Relaxed structures: I4/mcm Pt3Ge(112) on Fm-3m InTe(110)

2 cells of Pt3Ge(112) on 3 of InTe(110), with [1-10] along [1-1-2]; the film is strained by −2.8% and −3.8% in the plane and +6.6% along its normal. The learned potential PET-MAD placed the film on the substrate, for up to three pairs of terminations. DFT then relaxed up to 6 Å on each side of the interface, with the rest of the substrate held and the rest of the film rigid, and the same atoms of each slab alone.

The interface (20 Ge, 18 In, 60 Pt and 18 Te atoms), relaxed in r2SCAN+rVV10:
116
Lattice="4.3823 6.1975 0 -8.7645 6.1975 0 0 0 40.32" pbc="T T F"
Te -6.57 6.185 6.594
Te -2.188 6.185 6.594
Te 2.195 6.185 6.594
In -2.192 3.086 6.836
In -6.575 9.283 6.836
In -2.192 9.283 6.836
In -4.374 6.189 8.633
In 0.008 6.189 8.633
In -4.374 12.386 8.633
Te -0.001 3.087 8.978
Te -4.383 9.285 8.978
Te -0.001 9.285 8.978
Te -6.576 6.195 11.029
Te -2.194 6.195 11.029
Te 2.188 6.195 11.029
In -2.192 3.096 11.114
In 2.19 3.096 11.114
In -2.192 9.294 11.114
In -4.347 6.176 13.113
In 4.302 6.17 13.14
Te -0.017 3.105 13.238
In 0.019 6.204 13.251
Te -4.446 9.275 13.27
Te -0.025 9.268 13.297
Te -6.617 6.15 15.22
Te -2.376 6.116 15.317
In -2.11 2.998 15.418
In 2.134 3.079 15.507
Te 2.43 6.219 15.46
In -2.233 9.197 15.492
In -4.574 6.053 17.317
Te -0.151 3.804 17.431
Te 0.125 8.864 17.469
Te -4.512 9.205 17.55
In -4.129 12.192 17.622
Pt 0.407 2.015 19.249
Pt -2.174 3.205 19.15
In -1.483 6.889 19.22
Pt -6.329 6.46 19.4
Pt -3.707 5.483 19.712
Pt -5.723 9.427 19.889
Ge 2.566 7.304 20.316
Pt -0.129 8.899 20.347
Ge -1.904 10.467 20.388
Pt -4.453 11.848 20.386
Ge 0.72 3.827 20.866
Ge -4.535 7.463 20.857
Pt -1.428 4.99 21.061
Pt 0.731 6.492 21.708
Pt -3.652 9.581 21.846
Pt 0.342 1.667 22.154
Pt -2.213 2.653 22.233
Pt 2.617 4.586 22.237
Pt -1.768 7.666 22.168
Pt -4.046 4.664 22.323
Pt -6.553 5.908 22.257
Pt -4.414 7.267 23.319
Pt -0.046 4.169 23.389
Ge -6.422 8.604 23.429
Ge -2.048 5.53 23.477
Ge 0.257 8.294 23.641
Ge -4.025 11.448 23.759
Pt 2.816 6.747 23.89
Pt -1.633 9.856 23.871
Pt 0.533 1.963 25.084
Pt -1.999 3.052 25.095
Pt 2.188 4.289 25.09
Pt -3.872 5.036 25.133
Pt -6.365 6.164 25.107
Pt 0.31 6.302 25.094
Pt -2.197 7.396 25.091
Pt -4.08 9.378 25.105
Pt -0.112 8.809 26.327
Pt -4.495 11.908 26.327
Ge 2.304 7.106 26.397
Ge -2.078 10.204 26.397
Ge 0.388 3.811 26.735
Ge -3.994 6.909 26.735
Pt -1.58 5.205 26.803
Pt -5.962 8.304 26.803
Pt 0.269 1.667 28.05
Pt -2.239 2.773 28.051
Pt 2.376 4.633 28.052
Pt -4.113 4.766 28.05
Pt -6.621 5.872 28.051
Pt 0.501 6.626 28.05
Pt -2.007 7.732 28.052
Pt -3.882 9.724 28.05
Pt -0.117 4.201 29.244
Pt -4.499 7.3 29.244
Ge -2.106 5.653 29.433
Ge -6.488 8.751 29.433
Ge 0.284 8.459 29.68
Ge -4.098 11.557 29.68
Pt 2.728 6.775 29.84
Pt -1.654 9.874 29.84
Pt -2.107 3.203 30.785
Pt -6.49 6.302 30.785
Pt 0.391 2.096 30.949
Pt -3.992 5.195 30.949
Pt 0.144 6.295 30.97
Pt -4.238 9.393 30.97
Pt 2.016 4.348 31.364
Pt -2.366 7.447 31.364
Pt -0.079 8.705 32.198
Pt -4.461 11.804 32.198
Ge 2.15 6.71 32.381
Ge -2.232 9.809 32.381
Pt -1.596 5.189 32.663
Pt -5.979 8.288 32.663
Ge 0.252 3.728 32.968
Ge -4.13 6.827 32.968
Pt -2.055 2.61 33.452
Pt -6.437 5.709 33.452
Pt 0.4 1.478 33.731
Pt -3.983 4.577 33.731

The strained slab of I4/mcm Pt3Ge(112) alone (20 Ge and 60 Pt atoms), relaxed in r2SCAN+rVV10:
80
Lattice="4.3823 6.1975 0 -8.7645 6.1975 0 0 0 28" pbc="T T F"
Pt -2.128 3.226 6.863
Pt 0.38 2.109 7.085
Pt -3.983 5.248 7.155
Pt -6.405 6.554 7.182
Pt -5.849 9.127 7.566
Ge 2.417 7.198 7.678
Ge -1.922 10.387 7.701
Pt -4.511 11.899 7.844
Pt -0.138 8.85 7.909
Ge 0.527 4.222 8.135
Ge -4.173 7.432 8.169
Pt -1.607 5.305 8.351
Pt 0.616 6.584 9.212
Pt -3.735 9.713 9.227
Pt -1.949 7.693 9.506
Pt -2.095 2.634 9.648
Pt 2.497 4.609 9.617
Pt 0.378 1.506 9.739
Pt -3.993 4.611 9.805
Pt -6.492 5.759 9.773
Pt -0.04 4.092 10.734
Pt -4.435 7.213 10.709
Ge -6.384 8.617 10.766
Ge -1.975 5.544 10.863
Ge 0.378 8.368 11.127
Ge -4.044 11.455 11.178
Pt 2.765 6.71 11.329
Pt -1.615 9.758 11.299
Pt 0.579 1.902 12.52
Pt -1.951 3.019 12.528
Pt 2.176 4.261 12.502
Pt 0.278 6.261 12.471
Pt -2.218 7.363 12.508
Pt -4.091 9.347 12.492
Pt -3.824 4.986 12.556
Pt -6.327 6.109 12.55
Pt -0.114 8.767 13.742
Pt -4.497 11.866 13.742
Ge 2.302 7.063 13.813
Ge -2.08 10.162 13.813
Ge 0.386 3.768 14.151
Pt -1.582 5.163 14.219
Ge -3.997 6.867 14.151
Pt -5.964 8.262 14.219
Pt 0.267 1.625 15.466
Pt -2.241 2.731 15.467
Pt 2.373 4.591 15.468
Pt -4.115 4.724 15.466
Pt -6.623 5.83 15.467
Pt 0.499 6.583 15.466
Pt -2.009 7.69 15.468
Pt -3.884 9.682 15.466
Pt -0.119 4.159 16.66
Pt -4.502 7.258 16.66
Ge -2.108 5.611 16.849
Ge -6.49 8.709 16.849
Ge 0.282 8.416 17.096
Ge -4.1 11.515 17.096
Pt 2.726 6.733 17.256
Pt -1.656 9.832 17.256
Pt -2.109 3.161 18.201
Pt -6.492 6.26 18.201
Pt 0.388 2.054 18.365
Pt -3.994 5.153 18.365
Pt 0.142 6.253 18.386
Pt -4.24 9.351 18.386
Pt 2.014 4.306 18.78
Pt -2.368 7.404 18.78
Pt -0.081 8.663 19.614
Pt -4.463 11.761 19.614
Ge 2.148 6.668 19.797
Ge -2.234 9.767 19.797
Pt -1.598 5.147 20.079
Pt -5.981 8.246 20.079
Ge 0.25 3.686 20.384
Ge -4.132 6.785 20.384
Pt -2.057 2.568 20.867
Pt -6.439 5.667 20.867
Pt 0.398 1.436 21.147
Pt -3.985 4.535 21.147

The interface (20 Ge, 18 In, 60 Pt and 18 Te atoms), relaxed in r2SCAN+rVV10:
116
Lattice="4.3823 6.1975 0 -8.7645 6.1975 0 0 0 40.32" pbc="T T F"
Te -6.57 6.185 6.531
Te -2.188 6.185 6.531
Te 2.195 6.185 6.531
In -2.192 3.086 6.773
In -6.575 9.283 6.773
In -2.192 9.283 6.773
In -4.374 6.189 8.569
In 0.008 6.189 8.569
In -4.374 12.386 8.569
Te -0.001 3.087 8.914
Te -4.383 9.285 8.914
Te -0.001 9.285 8.914
Te -6.576 6.195 10.966
Te -2.194 6.195 10.966
Te 2.188 6.195 10.966
In -2.192 3.096 11.05
In 2.19 3.096 11.05
In -2.192 9.294 11.05
In -4.354 6.207 13.066
In -0.01 0.049 13.173
Te -0.031 3.114 13.166
In 0.074 6.189 13.159
Te -4.323 9.324 13.154
Te -0.075 9.303 13.173
Te -6.54 6.241 15.205
Te -2.139 6.239 15.228
In -2.365 3.082 15.321
Te 2.202 6.223 15.289
In -6.297 9.428 15.316
In -2.156 9.39 15.565
Te 0.083 3.038 16.935
Te -4.406 9.108 17.538
Te -4.307 3.566 17.576
In -7.681 6.613 17.859
In -1.935 6.184 18.121
In 1.909 6.261 18.663
Pt -0.114 7.8 19.203
Pt -4.691 11.045 19.212
Ge -0.229 3.239 19.528
Ge -4.559 6.343 19.453
Pt -5.044 4.089 20.323
Pt -6.855 6.145 20.353
Pt -5.117 8.563 20.412
Pt -2.489 3.05 20.504
Pt -0.765 5.441 20.464
Pt -2.609 7.48 20.499
Pt -0.612 1.052 20.571
Pt 1.703 4.276 20.614
Pt -3.058 9.926 21.669
Pt 1.283 6.824 21.774
Ge -0.616 8.253 21.82
Ge -4.989 11.283 21.862
Ge -6.963 8.032 22.003
Ge -2.568 4.914 22.114
Pt -4.558 6.256 22.096
Pt -0.2 3.208 22.27
Pt -5.221 3.912 23.431
Pt -7.074 5.921 23.386
Pt -2.49 7.717 23.416
Pt -5 8.798 23.395
Pt -0.83 0.774 23.482
Pt -2.705 2.798 23.48
Pt 1.912 4.62 23.47
Pt -0.623 5.722 23.465
Pt 1.276 2.175 24.69
Pt -3.147 5.305 24.699
Ge -0.688 3.568 24.799
Ge -5.108 6.693 24.752
Ge 1.75 6.478 25.113
Ge -2.624 9.572 25.082
Pt -0.207 7.871 25.161
Pt -4.589 10.97 25.161
Pt -0.634 1.101 26.41
Pt -2.509 3.094 26.408
Pt -5.016 4.2 26.41
Pt 1.642 4.333 26.408
Pt -0.866 5.439 26.408
Pt -6.891 6.192 26.408
Pt -2.74 7.431 26.408
Pt -5.248 8.538 26.408
Ge 3.629 5.157 27.727
Pt 1.212 6.861 27.657
Ge -0.754 8.256 27.727
Pt -3.17 9.96 27.657
Pt -0.227 3.236 28.133
Ge -2.67 4.961 28.065
Pt -4.609 6.335 28.133
Ge -7.052 8.06 28.065
Pt -2.672 2.785 29.383
Pt -0.618 5.688 29.387
Pt -7.054 5.884 29.383
Pt -5.001 8.787 29.387
Pt -0.84 0.73 29.463
Pt -5.222 3.829 29.463
Pt 1.93 4.646 29.461
Pt -2.452 7.744 29.461
Pt 1.266 2.179 30.501
Pt -3.117 5.278 30.501
Ge 1.233 6.851 30.53
Ge -3.149 9.95 30.53
Ge -0.759 3.613 30.914
Ge -5.141 6.712 30.914
Pt -0.637 8.173 31.561
Pt -5.019 11.271 31.561
Pt -0.605 1.539 32.404
Pt -2.713 3.206 32.408
Pt 1.246 4.156 32.401
Pt -4.987 4.638 32.404
Pt -1.028 5.59 32.414
Pt -7.096 6.304 32.408
Pt -3.137 7.255 32.401
Pt -5.411 8.688 32.414
Pt 1.415 6.723 32.861
Pt -2.968 9.822 32.861
Ge 1.337 2.13 33.814
Ge -3.046 5.228 33.814

The strained slab of I4/mcm Pt3Ge(112) alone (20 Ge and 60 Pt atoms), relaxed in r2SCAN+rVV10:
80
Lattice="4.3823 6.1975 0 -8.7645 6.1975 0 0 0 28" pbc="T T F"
Ge -0.211 3.257 6.815
Ge -4.594 6.356 6.814
Pt -0.291 7.961 7.513
Pt -4.673 11.059 7.513
Pt -2.351 2.996 8.041
Pt -0.68 5.361 8.042
Pt -6.734 6.095 8.041
Pt -5.062 8.459 8.042
Pt -0.339 1.189 8.126
Pt 1.696 4.066 8.127
Pt -4.721 4.288 8.126
Pt -2.687 7.164 8.127
Pt 1.542 6.665 9.037
Pt -2.84 9.763 9.036
Ge -2.65 4.98 9.517
Ge -7.032 8.078 9.517
Pt -0.259 3.289 9.937
Pt -4.641 6.388 9.937
Ge -0.34 7.994 9.883
Ge -4.721 11.093 9.883
Pt -0.887 0.828 11.017
Pt -2.74 2.849 11.005
Pt -5.269 3.927 11.018
Pt 1.852 4.702 11.018
Pt -0.672 5.776 11.006
Pt -7.123 5.948 11.005
Pt -2.531 7.801 11.018
Pt -5.055 8.875 11.006
Pt 1.266 2.208 12.267
Pt -3.116 5.307 12.267
Ge -0.68 3.59 12.429
Ge -5.062 6.688 12.43
Ge 1.749 6.519 12.696
Ge -2.634 9.617 12.696
Pt -0.212 7.905 12.753
Pt -4.595 11.004 12.753
Pt -0.64 1.135 14.002
Pt -2.514 3.127 14
Pt -5.022 4.234 14.002
Pt 1.636 4.367 14
Pt -0.872 5.473 14
Pt -6.897 6.226 14
Pt -2.746 7.465 14
Pt -5.254 8.572 14
Pt 1.206 6.895 15.249
Pt -3.176 9.994 15.249
Ge 3.623 5.191 15.319
Ge -0.759 8.29 15.319
Pt -0.232 3.27 15.725
Ge -2.676 4.995 15.657
Pt -4.615 6.368 15.725
Ge -7.058 8.094 15.657
Pt -2.677 2.819 16.975
Pt -0.624 5.722 16.979
Pt -7.06 5.918 16.975
Pt -5.006 8.82 16.979
Pt -0.846 0.764 17.055
Pt -5.228 3.863 17.055
Pt 1.925 4.68 17.053
Pt -2.458 7.778 17.053
Pt 1.26 2.213 18.093
Pt -3.122 5.312 18.093
Ge 1.227 6.885 18.122
Ge -3.155 9.983 18.122
Ge -0.765 3.647 18.506
Ge -5.147 6.745 18.506
Pt -0.642 8.206 19.153
Pt -5.025 11.305 19.153
Pt -0.611 1.573 19.995
Pt -2.719 3.24 20
Pt 1.24 4.19 19.993
Pt -4.993 4.672 19.995
Pt -1.034 5.623 20.006
Pt -7.101 6.338 20
Pt -3.142 7.288 19.993
Pt -5.417 8.722 20.006
Pt 1.409 6.757 20.453
Pt -2.973 9.856 20.453
Ge 1.331 2.163 21.406
Ge -3.051 5.262 21.406

The interface (20 Ge, 18 In, 60 Pt and 18 Te atoms), relaxed in r2SCAN+rVV10:
116
Lattice="4.3823 6.1975 0 -8.7645 6.1975 0 0 0 40.96" pbc="T T F"
Te -6.57 6.185 6.81
Te -2.188 6.185 6.81
Te 2.195 6.185 6.81
In -2.192 3.086 7.052
In -6.575 9.283 7.052
In -2.192 9.283 7.052
In -4.374 6.189 8.849
In 0.008 6.189 8.849
In -4.374 12.386 8.849
Te -0.001 3.087 9.194
Te -4.383 9.285 9.194
Te -0.001 9.285 9.194
Te -6.576 6.195 11.245
Te -2.194 6.195 11.245
Te 2.188 6.195 11.245
In -2.192 3.096 11.33
In 2.19 3.096 11.33
In -2.192 9.294 11.33
Te 0.016 3.094 13.45
In -4.404 6.171 13.377
In 0.035 6.205 13.405
In 4.316 6.189 13.467
Te -4.402 9.279 13.453
Te -0.057 9.286 13.466
In -2.203 3.049 15.513
Te -2.287 6.182 15.489
In 2.176 3.224 15.641
Te -6.625 6.182 15.645
Te 2.249 6.213 15.696
In -2.423 9.293 15.738
Te -0.068 9.107 17.411
Te -0.11 3.326 17.568
In -4.364 5.857 17.594
Te -4.567 9.076 17.731
In 0.064 0.348 18.022
In -1.694 5.765 19.032
Pt -0.356 8.023 19.731
Pt -4.278 10.73 19.742
Ge -4.541 6.307 20.295
Ge 1.601 6.678 20.28
Ge -2.292 9.547 20.318
Ge 0.165 3.115 20.371
Pt -0.424 0.812 20.93
Pt 2.049 4.386 21.245
Pt -2.201 2.906 21.257
Pt -0.526 5.362 21.44
Pt -6.696 5.958 21.403
Pt -2.466 7.316 21.427
Pt -4.937 8.503 21.399
Pt -4.641 4.053 21.516
Ge -4.784 11.284 22.694
Pt 1.562 6.751 22.803
Ge -0.428 8.05 22.776
Pt -2.888 9.822 22.803
Pt 0.135 3.016 22.975
Ge -2.371 4.734 22.994
Ge -6.668 7.867 23.017
Pt -4.306 6.223 23.108
Pt -0.528 0.676 24.401
Pt -2.381 2.698 24.417
Pt -4.919 3.758 24.413
Pt 2.148 4.49 24.354
Pt -0.38 5.552 24.389
Pt -6.796 5.788 24.418
Pt -2.225 7.586 24.415
Pt -4.753 8.686 24.435
Ge -0.421 3.449 25.707
Pt -2.845 5.163 25.654
Ge -4.803 6.548 25.707
Pt -7.234 8.277 25.654
Ge 2.045 6.352 26.045
Ge -2.337 9.45 26.045
Pt 0.078 7.747 26.113
Pt -4.304 10.845 26.113
Pt -0.349 0.977 27.362
Pt -2.224 2.969 27.36
Pt -4.731 4.076 27.362
Pt 1.927 4.208 27.36
Pt -0.581 5.314 27.361
Pt -6.606 6.068 27.36
Pt -2.456 7.307 27.36
Pt -4.964 8.413 27.361
Pt 1.497 6.737 28.609
Ge -0.445 8.108 28.619
Pt -2.886 9.835 28.609
Ge -4.827 11.207 28.619
Ge -2.344 4.801 29.042
Ge -6.726 7.9 29.042
Pt 0.069 3.103 29.073
Pt -4.313 6.201 29.073
Pt -0.552 0.646 30.232
Pt -4.934 3.745 30.232
Pt 2.174 4.505 30.233
Pt -2.208 7.604 30.233
Pt -2.402 2.683 30.372
Pt -0.365 5.569 30.368
Pt -6.785 5.782 30.372
Pt -4.747 8.668 30.368
Pt 1.423 2.144 31.526
Pt -2.959 5.243 31.526
Ge 1.822 6.512 31.741
Ge -2.561 9.61 31.741
Ge -0.536 3.529 32.036
Ge -4.918 6.628 32.036
Pt -0.169 7.917 32.127
Pt -4.552 11.015 32.127
Pt -0.684 1.224 33.08
Pt -5.067 4.322 33.08
Pt 1.586 4.437 33.081
Pt -2.796 7.536 33.081
Pt -2.59 3.218 33.311
Pt -0.932 5.571 33.313
Pt -6.973 6.317 33.311
Pt -5.315 8.67 33.313
Pt 1.276 6.897 34.147
Pt -3.106 9.995 34.147

The strained slab of I4/mcm Pt3Ge(112) alone (20 Ge and 60 Pt atoms), relaxed in r2SCAN+rVV10:
80
Lattice="4.3823 6.1975 0 -8.7645 6.1975 0 0 0 28" pbc="T T F"
Ge -0.04 3.175 7.011
Ge -4.421 6.272 7.013
Ge 2.042 6.35 7.006
Ge -2.342 9.45 7.009
Pt 0.038 7.766 7.254
Pt -4.345 10.865 7.253
Pt -0.33 1 8.154
Pt -2.233 2.955 8.195
Pt -4.713 4.096 8.159
Pt 1.913 4.172 8.156
Pt -0.565 5.314 8.197
Pt -6.616 6.053 8.194
Pt -2.468 7.273 8.16
Pt -4.947 8.413 8.194
Pt 1.579 6.677 9.58
Pt -2.811 9.78 9.582
Ge -0.389 8.069 9.711
Ge -4.776 11.173 9.711
Ge -2.353 4.808 9.822
Ge -6.735 7.909 9.818
Pt 0.062 3.1 9.914
Pt -4.319 6.198 9.913
Pt -0.569 0.707 11.248
Pt -2.446 2.699 11.232
Pt -4.952 3.804 11.244
Pt 2.11 4.491 11.245
Pt -0.395 5.598 11.234
Pt -6.828 5.8 11.232
Pt -2.272 7.592 11.242
Pt -4.778 8.695 11.234
Ge -0.453 3.465 12.546
Pt -2.877 5.177 12.488
Ge -4.836 6.563 12.546
Pt -7.258 8.275 12.49
Ge 2.013 6.367 12.883
Ge -2.37 9.466 12.883
Pt 0.045 7.762 12.952
Pt -4.337 10.861 12.952
Pt -0.382 0.992 14.2
Pt -2.257 2.985 14.199
Pt -4.764 4.091 14.2
Pt 1.894 4.224 14.199
Pt -0.614 5.33 14.199
Pt -6.639 6.083 14.199
Pt -2.489 7.322 14.199
Pt -4.997 8.429 14.199
Pt 1.464 6.752 15.448
Pt -2.918 9.851 15.448
Ge -0.478 8.124 15.457
Ge -4.86 11.222 15.457
Pt 0.036 3.118 15.912
Ge -2.376 4.816 15.881
Pt -4.346 6.217 15.912
Ge -6.759 7.915 15.881
Pt -0.585 0.661 17.07
Pt -4.967 3.76 17.07
Pt 2.142 4.521 17.072
Pt -2.241 7.619 17.072
Pt -2.435 2.699 17.211
Pt -0.397 5.585 17.207
Pt -6.817 5.797 17.211
Pt -4.78 8.684 17.207
Pt 1.39 2.159 18.364
Pt -2.992 5.258 18.364
Ge 1.789 6.527 18.579
Ge -2.593 9.626 18.579
Ge -0.569 3.544 18.874
Ge -4.951 6.643 18.874
Pt -0.202 7.932 18.965
Pt -4.584 11.031 18.965
Pt -0.717 1.239 19.918
Pt -5.1 4.338 19.918
Pt 1.553 4.452 19.919
Pt -2.829 7.551 19.919
Pt -2.623 3.233 20.15
Pt -7.005 6.332 20.15
Pt -0.965 5.586 20.151
Pt -5.347 8.685 20.151
Pt 1.244 6.912 20.986
Pt -3.139 10.011 20.986
